Relaxed structures: Fm-3m Pt(110) on Pa-3 SrN2O6(110)

8 cells of Pt(110) on 1 of SrN2O6(110), with [001] along [001]; the film is strained by −2.4% and −2.4% in the plane and +4.4% along its normal. The learned potential PET-MAD placed the film on the substrate, for up to three pairs of terminations. DFT then relaxed up to 6 Å on each side of the interface, with the rest of the substrate held and the rest of the film rigid, and the same atoms of each slab alone.

The strained slab of Fm-3m Pt(110) alone (Pt72), relaxed in r2SCAN+rVV10:
72
Lattice="7.684 0 0 0 10.8668 0 0 0 25.6" pbc="T T F"
Pt 1.349 1.335 7.167
Pt 5.191 1.335 7.167
Pt 1.349 4.052 7.167
Pt 5.191 4.052 7.167
Pt 1.349 6.769 7.167
Pt 5.191 6.769 7.167
Pt 1.349 9.486 7.167
Pt 5.191 9.486 7.167
Pt 3.27 2.694 8.449
Pt 7.112 2.694 8.449
Pt 3.27 5.411 8.449
Pt 7.112 5.411 8.449
Pt 3.27 8.128 8.449
Pt 7.112 8.128 8.449
Pt 3.27 10.844 8.449
Pt 7.112 10.844 8.449
Pt 1.349 1.336 9.943
Pt 5.191 1.336 9.943
Pt 1.349 4.053 9.943
Pt 5.191 4.053 9.943
Pt 1.349 6.77 9.943
Pt 5.191 6.77 9.943
Pt 1.349 9.486 9.943
Pt 5.191 9.486 9.943
Pt 3.27 2.695 11.374
Pt 7.112 2.695 11.374
Pt 3.27 5.412 11.374
Pt 7.112 5.412 11.374
Pt 3.27 8.129 11.374
Pt 7.112 8.129 11.374
Pt 3.27 10.845 11.374
Pt 7.112 10.845 11.374
Pt 1.348 1.337 12.804
Pt 5.19 1.337 12.804
Pt 1.348 4.054 12.804
Pt 5.19 4.054 12.804
Pt 1.348 6.771 12.804
Pt 5.19 6.771 12.804
Pt 1.348 9.487 12.804
Pt 5.19 9.487 12.804
Pt 3.269 2.695 14.241
Pt 7.111 2.695 14.241
Pt 3.269 5.412 14.241
Pt 7.111 5.412 14.241
Pt 3.269 8.129 14.241
Pt 7.111 8.129 14.241
Pt 3.269 10.845 14.241
Pt 7.111 10.845 14.241
Pt 1.348 1.336 15.703
Pt 5.19 1.336 15.703
Pt 1.348 4.053 15.703
Pt 5.19 4.053 15.703
Pt 1.348 6.77 15.703
Pt 5.19 6.77 15.703
Pt 1.348 9.486 15.703
Pt 5.19 9.486 15.703
Pt 3.272 2.692 17.214
Pt 7.114 2.692 17.214
Pt 3.272 5.409 17.214
Pt 7.114 5.409 17.214
Pt 3.272 8.126 17.214
Pt 7.114 8.126 17.214
Pt 3.272 10.842 17.214
Pt 7.114 10.842 17.214
Pt 1.351 1.333 18.5
Pt 5.193 1.333 18.5
Pt 1.351 4.049 18.5
Pt 5.193 4.049 18.5
Pt 1.351 6.766 18.5
Pt 5.193 6.766 18.5
Pt 1.351 9.483 18.5
Pt 5.193 9.483 18.5
